Relaxed structures from a DFT study of the aqueous equilibrium [CoCl5(H2O)]²⁻ + Cl⁻ ⇌ [CoCl6]³⁻ + H2O

They can include metastable forms and fragments. Learned potentials proposed many of the starting structures.

A dissolved species (6 Cl and 1 Co atoms, charge -3, singlet), relaxed in B3LYP-D4 in a continuum of water:
7
pbc="F F F"
Co 0 0 0
Cl -1.818 -1.459 -0.119
Cl 1.819 1.46 0.119
Cl -0.087 -0.088 2.333
Cl 1.464 -1.821 -0.016
Cl -1.463 1.819 0.015
Cl 0.086 0.088 -2.332

A dissolved species (6 Cl and 1 Co atoms, charge -3, quintet), relaxed in B3LYP-D4 in a continuum of water:
7
pbc="F F F"
Co 0 0 0
Cl 1.362 -1.582 -1.329
Cl 1.6 -0.149 1.829
Cl -1.6 0.15 -1.829
Cl -1.221 -1.866 0.964
Cl -1.363 1.581 1.329
Cl 1.221 1.866 -0.964

A dissolved species with 12 outer waters (6 Cl, 1 Co, 24 H and 12 O atoms, charge -3, singlet), relaxed in B3LYP-D4 in a continuum of water:
43
pbc="F F F"
Co 0.753 -0.334 0.263
Cl -0.921 -1.843 -0.246
Cl 2.48 1.137 0.748
Cl 0.295 -0.579 2.523
Cl 2.214 -2.122 0.409
Cl -0.728 1.467 0.125
Cl 1.17 -0.09 -1.999
O 4.216 -0.69 -2.833
H 4.637 -0.662 -1.944
H 3.3 -0.397 -2.645
O -2.193 2.535 4.434
H -1.214 2.5 4.338
H -2.5 1.883 3.77
O -1.701 -0.41 -3.458
H -2.359 -0.061 -2.811
H -0.858 -0.411 -2.959
O 0.562 2.277 3.986
H 0.737 2.908 3.252
H 0.549 1.405 3.537
O 4.996 -0.675 -0.135
H 4.585 0.173 0.116
H 4.269 -1.301 0.071
O -2.703 0.574 2.424
H -2.248 1.034 1.685
H -1.994 -0.034 2.715
O 3.138 -3.308 -2.462
H 3.607 -2.491 -2.736
H 2.706 -3.03 -1.63
O -3.365 0.762 -1.554
H -2.562 1.081 -1.091
H -3.733 0.112 -0.913
O 1.045 3.794 1.669
H 1.583 3.047 1.325
H 0.186 3.639 1.241
O -3.93 -1.094 0.507
H -3.704 -0.507 1.263
H -3.054 -1.469 0.278
O -1.436 1.435 -5.477
H -1.543 0.763 -4.758
H -2.018 1.127 -6.187
O -0.43 -4.263 1.813
H -0.491 -3.468 1.241
H -1.341 -4.414 2.105

A dissolved species with 12 outer waters (6 Cl, 1 Co, 24 H and 12 O atoms, charge -3, singlet), relaxed in B3LYP-D4 in a continuum of water:
43
pbc="F F F"
Co 0.389 0.191 0.575
Cl -1.091 -1.598 0.553
Cl 1.885 1.95 0.651
Cl 0.368 0.114 2.889
Cl 2.128 -1.345 0.532
Cl -1.343 1.726 0.604
Cl 0.381 0.279 -1.738
O -2.357 -0.628 -3.019
H -2.385 -0.282 -3.924
H -1.515 -0.286 -2.642
O 4.494 0.501 -0.508
H 3.931 1.239 -0.204
H 3.953 -0.265 -0.223
O -1.276 -3.143 -2.205
H -1.68 -2.429 -2.739
H -1.245 -2.736 -1.312
O 1.533 -3.209 -2.036
H 1.65 -2.597 -1.279
H 0.567 -3.187 -2.216
O -3.863 0.882 -1.154
H -3.076 1.228 -0.683
H -3.471 0.32 -1.858
O -2.828 2.745 4.416
H -1.951 3.005 4.061
H -2.931 1.82 4.098
O 3.287 0.564 -3.041
H 2.38 0.566 -2.671
H 3.848 0.545 -2.232
O -4.102 -0.8 1.1
H -4.222 -0.192 0.337
H -3.201 -1.152 0.934
O 3.119 -2.068 -4.032
H 3.23 -1.144 -3.715
H 2.537 -2.484 -3.355
O -2.849 0.104 3.49
H -3.372 -0.088 2.681
H -1.917 0.077 3.192
O -0.292 3.238 3.224
H -0.612 3.132 2.306
H 0.106 2.357 3.377
O 3.92 1.023 2.989
H 3.195 1.207 2.356
H 4.678 0.825 2.42

A dissolved species with 12 outer waters (6 Cl, 1 Co, 24 H and 12 O atoms, charge -3, quintet), relaxed in B3LYP-D4 in a continuum of water:
43
pbc="F F F"
Co 1.195 1.466 1.897
Cl 2.675 -0.414 1.078
Cl 1.893 1.024 4.096
Cl 0.325 1.886 -0.504
Cl -0.594 -0.149 2.103
Cl -0.264 3.267 2.686
Cl 2.871 2.945 1.384
O -3.076 1.856 2.178
H -2.383 2.52 2.373
H -2.546 1.034 2.171
O -4.647 1.169 -4.532
H -4.214 0.814 -3.714
H -5.363 0.544 -4.72
O 1.464 -2.897 -0.528
H 0.49 -2.732 -0.445
H 1.862 -2.186 0.019
O -3.446 0.214 -2.26
H -2.546 -0.115 -2.453
H -3.292 0.957 -1.626
O 1.782 -1.522 -2.973
H 1.737 -2.096 -2.175
H 2.27 -0.726 -2.66
O -2.848 2.31 -0.568
H -1.869 2.256 -0.579
H -3.067 2.148 0.379
O 2.993 0.759 -1.848
H 3.15 0.359 -0.966
H 2.19 1.29 -1.671
O -0.691 -0.412 -2.448
H 0.144 -0.837 -2.765
H -0.379 0.307 -1.856
O -1.172 -2.152 -0.339
H -1.109 -1.565 -1.129
H -1.053 -1.536 0.412
O -1.534 1.88 5.32
H -2.408 1.705 4.938
H -1.014 2.217 4.562
O 2.195 -5.377 0.426
H 1.931 -4.494 0.07
H 2.432 -5.895 -0.358
O 5.357 0.195 2.715
H 6.042 -0.064 2.08
H 4.516 0.049 2.233

A dissolved species with 12 outer waters (6 Cl, 1 Co, 24 H and 12 O atoms, charge -3, quintet), relaxed in B3LYP-D4 in a continuum of water:
43
pbc="F F F"
Co -0.989 -0.292 0.099
Cl 0.121 -1.993 -1.311
Cl 0.577 -0.773 2.039
Cl -2.525 0.191 -1.731
Cl -2.383 -1.986 0.95
Cl -2.178 1.393 1.471
Cl 0.504 1.348 -0.576
O -0.951 -0.582 4.851
H -0.442 -0.674 4.018
H -1.885 -0.576 4.541
O -2.367 1.908 -6.075
H -1.846 1.271 -5.525
H -2.184 1.648 -6.99
O -3.478 -0.459 3.659
H -3.151 0.223 3.03
H -3.449 -1.264 3.113
O -0.948 0.154 -4.509
H -1.407 0.093 -3.645
H -0.073 0.553 -4.283
O -0.434 2.101 5.512
H -0.619 1.158 5.303
H -0.283 2.516 4.633
O 2.716 -2.471 0.443
H 2.307 -1.954 1.166
H 1.976 -2.5 -0.203
O 4.442 -0.924 -1.021
H 3.887 -1.485 -0.422
H 5.265 -1.421 -1.14
O 2.645 -1.141 -3.13
H 1.861 -1.428 -2.618
H 3.348 -1.041 -2.444
O 2.386 1.802 2.43
H 2.836 1.614 3.268
H 1.885 0.98 2.231
O 1.455 1.257 -3.691
H 1.982 0.429 -3.558
H 1.14 1.458 -2.789
O -3.526 -2.833 -2.015
H -3.245 -3.003 -1.098
H -3.25 -1.901 -2.132
O 0.013 3.188 2.949
H 0.888 2.776 2.76
H -0.623 2.641 2.442
